Relaxed surfaces of Co8Ir15Zn9 (P3m1)

Miller indices refer to the conventional cell with roughly a = 5.4 Å, c = 16.7 Å. A slab's termination, or an adsorbate's site, needn't be the most stable one. Unless it was free, the lattice is the bulk crystal's, which may come from another functional.

A (0001) slab (Co8Ir15Zn9, net moment 21.5 μB), relaxed in r2SCAN with the first 16 atoms held:
32
Lattice="5.424 0 0 -2.712 4.6973 0 0 0 28.9108" pbc="T T F"
Zn 0 0 5.873
Zn 2.712 0.002 5.868
Zn 1.358 2.347 5.868
Zn 4.066 2.347 5.868
Ir 0 3.132 8.048
Ir 1.357 0.783 8.058
Ir 4.068 0.783 8.058
Ir 2.712 3.131 8.058
Co 0 0 10.093
Co -1.33 2.364 10.1
Co 1.33 2.364 10.1
Co 0 4.667 10.1
Co 0 3.132 12.024
Ir 1.358 0.784 12.103
Ir 4.066 0.784 12.103
Ir 2.712 3.129 12.103
Zn 0 0 14.222
Zn -1.342 2.357 14.211
Zn 1.342 2.357 14.211
Zn 0 4.681 14.211
Ir 1.364 0.788 16.344
Ir 4.06 0.788 16.344
Ir 2.712 3.122 16.344
Ir 0 3.132 16.389
Co 2.712 0.032 18.432
Co 1.384 2.333 18.432
Co 4.04 2.333 18.432
Zn 0 0 18.45
Ir 0 3.132 20.38
Ir 1.38 0.796 20.487
Ir 4.045 0.796 20.487
Ir 2.712 3.104 20.487

A (0001) slab with N added as an adsorbate (Co24Ir45NZn27, net moment 63.9 μB), relaxed in r2SCAN with the first 48 atoms held:
97
Lattice="0 9.3947 0 -8.136 4.6973 0 0 0 28.9108" pbc="T T F"
Zn 0 0 5.873
Zn -4.066 2.347 5.868
Zn -1.358 2.347 5.868
Zn -5.424 4.7 5.868
Zn -2.712 4.697 5.873
Zn 0 4.7 5.868
Zn -6.778 7.045 5.868
Zn -4.07 7.045 5.868
Zn -1.354 7.045 5.868
Zn -5.424 9.395 5.873
Zn -2.712 9.397 5.868
Zn -6.782 11.742 5.868
Ir -5.424 3.132 8.048
Ir 0 3.132 8.048
Ir -2.712 7.829 8.048
Ir -1.357 0.783 8.058
Ir -2.712 3.131 8.058
Ir -6.78 5.481 8.058
Ir -4.069 5.481 8.058
Ir -1.355 5.481 8.058
Ir -5.424 7.828 8.058
Ir 0 7.828 8.058
Ir -6.781 10.178 8.058
Ir -4.068 10.178 8.058
Co 0 0 10.093
Co -4.094 2.364 10.1
Co -1.33 2.364 10.1
Co -5.424 4.667 10.1
Co -2.712 4.697 10.093
Co 0 4.667 10.1
Co -6.806 7.061 10.1
Co -4.042 7.061 10.1
Co -1.382 7.061 10.1
Co -5.424 9.395 10.093
Co -2.712 9.365 10.1
Co -6.754 11.758 10.1
Co -5.424 3.132 12.024
Co 0 3.132 12.024
Co -2.712 7.829 12.024
Ir -1.358 0.784 12.103
Ir -2.712 3.129 12.103
Ir -6.778 5.481 12.103
Ir -4.07 5.481 12.103
Ir -1.354 5.481 12.103
Ir -5.424 7.827 12.103
Ir 0 7.827 12.103
Ir -6.782 10.179 12.103
Ir -4.066 10.179 12.103
Zn 0 0 14.225
Zn -4.082 2.357 14.207
Zn -1.34 2.352 14.212
Zn -5.429 4.682 14.212
Zn -2.712 4.697 14.221
Zn 0 4.681 14.207
Zn -6.796 7.05 14.212
Zn -4.054 7.054 14.207
Zn -1.367 7.058 14.212
Zn -5.424 9.395 14.221
Zn -2.707 9.379 14.212
Zn -6.769 11.755 14.212
Ir -2.709 3.119 16.336
Ir -4.08 5.484 16.336
Ir -1.347 5.489 16.336
Ir -5.427 7.817 16.336
Ir -6.789 10.186 16.336
Ir -4.056 10.181 16.336
Ir -1.359 0.785 16.359
Ir -5.42 3.129 16.383
Ir 0 3.136 16.383
Ir -6.777 5.482 16.359
Ir -2.716 7.827 16.383
Ir 0 7.825 16.359
Co -4.019 2.321 18.404
Co -1.366 2.339 18.43
Co -5.427 4.711 18.43
Zn -2.712 4.697 18.437
Co 0 4.753 18.404
Co -6.77 7.036 18.43
Co -4.117 7.018 18.404
Co -1.342 7.042 18.43
Zn -5.424 9.395 18.437
Co -2.709 9.409 18.43
Co -6.794 11.739 18.43
Zn 0 0 18.483
Ir -5.367 3.099 20.359
Ir 0 3.198 20.359
Ir -2.769 7.796 20.359
Ir -2.708 3.107 20.475
Ir -4.092 5.489 20.475
Ir -1.336 5.496 20.475
Ir -5.428 7.804 20.475
Ir -6.8 10.193 20.475
Ir -4.044 10.187 20.475
Ir -1.429 0.825 20.555
Ir -6.707 5.522 20.555
Ir 0 7.745 20.555
N 0 0 21.578

A (0001) slab with O added as an adsorbate (Co24Ir45OZn27, net moment 63.4 μB), relaxed in r2SCAN with the first 48 atoms held:
97
Lattice="0 9.3947 0 -8.136 4.6973 0 0 0 28.9108" pbc="T T F"
Zn 0 0 5.873
Zn -4.066 2.347 5.868
Zn -1.358 2.347 5.868
Zn -5.424 4.7 5.868
Zn -2.712 4.697 5.873
Zn 0 4.7 5.868
Zn -6.778 7.045 5.868
Zn -4.07 7.045 5.868
Zn -1.354 7.045 5.868
Zn -5.424 9.395 5.873
Zn -2.712 9.397 5.868
Zn -6.782 11.742 5.868
Ir -5.424 3.132 8.048
Ir 0 3.132 8.048
Ir -2.712 7.829 8.048
Ir -1.357 0.783 8.058
Ir -2.712 3.131 8.058
Ir -6.78 5.481 8.058
Ir -4.069 5.481 8.058
Ir -1.355 5.481 8.058
Ir -5.424 7.828 8.058
Ir 0 7.828 8.058
Ir -6.781 10.178 8.058
Ir -4.068 10.178 8.058
Co 0 0 10.093
Co -4.094 2.364 10.1
Co -1.33 2.364 10.1
Co -5.424 4.667 10.1
Co -2.712 4.697 10.093
Co 0 4.667 10.1
Co -6.806 7.061 10.1
Co -4.042 7.061 10.1
Co -1.382 7.061 10.1
Co -5.424 9.395 10.093
Co -2.712 9.365 10.1
Co -6.754 11.758 10.1
Co -5.424 3.132 12.024
Co 0 3.132 12.024
Co -2.712 7.829 12.024
Ir -1.358 0.784 12.103
Ir -2.712 3.129 12.103
Ir -6.778 5.481 12.103
Ir -4.07 5.481 12.103
Ir -1.354 5.481 12.103
Ir -5.424 7.827 12.103
Ir 0 7.827 12.103
Ir -6.782 10.179 12.103
Ir -4.066 10.179 12.103
Zn 0 0 14.222
Zn -4.078 2.361 14.212
Zn -1.346 2.361 14.213
Zn -5.419 4.683 14.212
Zn -2.712 4.697 14.226
Zn -0.006 4.683 14.213
Zn -4.053 7.048 14.212
Zn -1.371 7.048 14.212
Zn -6.797 7.056 14.208
Zn -5.424 9.395 14.222
Zn -2.712 9.376 14.208
Zn -6.764 11.753 14.208
Ir -1.367 0.794 16.334
Ir -6.765 5.484 16.335
Ir -5.42 7.814 16.335
Ir -0.004 7.814 16.335
Ir -6.795 10.181 16.334
Ir -4.058 10.189 16.335
Ir -5.425 3.132 16.386
Ir -2.712 3.13 16.366
Ir 0 3.131 16.387
Ir -4.07 5.481 16.366
Ir -1.354 5.481 16.366
Ir -2.712 7.83 16.386
Zn 0 0 18.43
Co -4.045 2.344 18.436
Co -1.381 2.344 18.435
Co -5.416 4.721 18.436
Co -0.008 4.721 18.435
Co -6.742 7.024 18.402
Co -4.084 7.027 18.436
Co -1.34 7.028 18.436
Zn -5.424 9.395 18.43
Co -2.712 9.438 18.402
Co -6.818 11.722 18.402
Zn -2.712 4.697 18.51
Ir -8.086 7.8 20.364
Ir -2.713 7.888 20.365
Ir -5.476 12.497 20.365
Ir -1.381 0.801 20.467
Ir -6.753 5.492 20.467
Ir -5.421 7.799 20.467
Ir -0.004 7.799 20.467
Ir -6.808 10.19 20.467
Ir -4.044 10.196 20.467
Ir -2.713 3.026 20.576
Ir -4.16 5.534 20.576
Ir -1.265 5.533 20.576
O -2.713 4.698 21.675

A (0001) slab with O added as an adsorbate (Co24Ir45OZn27, net moment 65 μB), relaxed in r2SCAN with the first 48 atoms held:
97
Lattice="0 9.3947 0 -8.136 4.6973 0 0 0 28.9108" pbc="T T F"
Ir -1.379 0.796 5.92
Ir -2.712 3.105 5.92
Ir -6.757 5.494 5.92
Ir -4.091 5.494 5.92
Ir -1.333 5.494 5.92
Ir -5.424 7.802 5.92
Ir 0 7.802 5.92
Ir -6.803 10.191 5.92
Ir -4.045 10.191 5.92
Ir -5.424 3.132 6.027
Ir 0 3.132 6.027
Ir -2.712 7.829 6.027
Zn 0 0 7.958
Co -4.04 2.332 7.974
Co -1.384 2.332 7.974
Co -5.424 4.73 7.974
Zn -2.712 4.697 7.958
Co 0 4.73 7.974
Co -6.752 7.03 7.974
Co -4.096 7.03 7.974
Co -1.328 7.03 7.974
Zn -5.424 9.395 7.958
Co -2.712 9.427 7.974
Co -6.808 11.727 7.974
Ir -5.424 3.132 10.014
Ir 0 3.132 10.014
Ir -2.712 7.829 10.014
Ir -1.365 0.788 10.064
Ir -2.712 3.122 10.064
Ir -6.771 5.485 10.064
Ir -4.077 5.485 10.064
Ir -1.347 5.485 10.064
Ir -5.424 7.819 10.064
Ir 0 7.819 10.064
Ir -6.789 10.183 10.064
Ir -4.059 10.183 10.064
Zn 0 0 12.189
Zn -4.082 2.357 12.196
Zn -1.342 2.357 12.196
Zn -5.424 4.681 12.196
Zn -2.712 4.697 12.189
Zn 0 4.681 12.196
Zn -6.794 7.054 12.196
Zn -4.054 7.054 12.196
Zn -1.37 7.054 12.196
Zn -5.424 9.395 12.189
Zn -2.712 9.378 12.196
Zn -6.766 11.752 12.196
Ir -1.357 0.784 14.313
Ir -2.712 3.128 14.304
Ir -6.779 5.483 14.303
Ir -4.069 5.482 14.298
Ir -1.355 5.483 14.312
Ir -5.426 7.827 14.312
Ir -0.002 7.827 14.303
Ir -6.782 10.178 14.298
Ir -4.064 10.179 14.304
Co -5.422 3.131 14.39
Co -8.132 7.827 14.384
Co -2.708 7.826 14.384
Co -4.084 2.358 16.317
Co -1.331 2.385 16.311
Co -8.115 4.685 16.319
Co -5.427 4.685 16.302
Co -2.726 4.685 16.307
Co -6.806 7.052 16.318
Co -4.024 7.054 16.3
Co -1.374 7.066 16.318
Co -8.121 9.353 16.3
Co -5.42 9.413 16.307
Co -2.731 9.355 16.311
Co -6.771 11.752 16.302
Ir -1.36 0.785 18.306
Ir -5.438 3.139 18.327
Ir -4.068 5.481 18.335
Ir -1.354 5.466 18.318
Ir -5.411 7.835 18.318
Ir -6.781 10.178 18.335
Ir -2.705 3.123 18.376
Ir -0.005 3.124 18.379
Ir -6.787 5.478 18.375
Ir -2.708 7.837 18.379
Ir -0.001 7.836 18.375
Ir -4.057 10.176 18.376
Zn -4.152 2.397 20.492
Zn -5.405 4.713 20.537
Zn -2.732 4.708 20.528
Zn -4.066 7.025 20.534
Zn -1.353 6.951 20.494
Zn -6.696 7.091 20.494
Zn -8.116 9.404 20.534
Zn -5.443 9.407 20.528
Zn -6.784 11.719 20.537
Zn -1.353 2.491 20.61
Zn -8.012 4.626 20.602
Zn -2.834 9.322 20.61
O -1.355 0.782 21.472
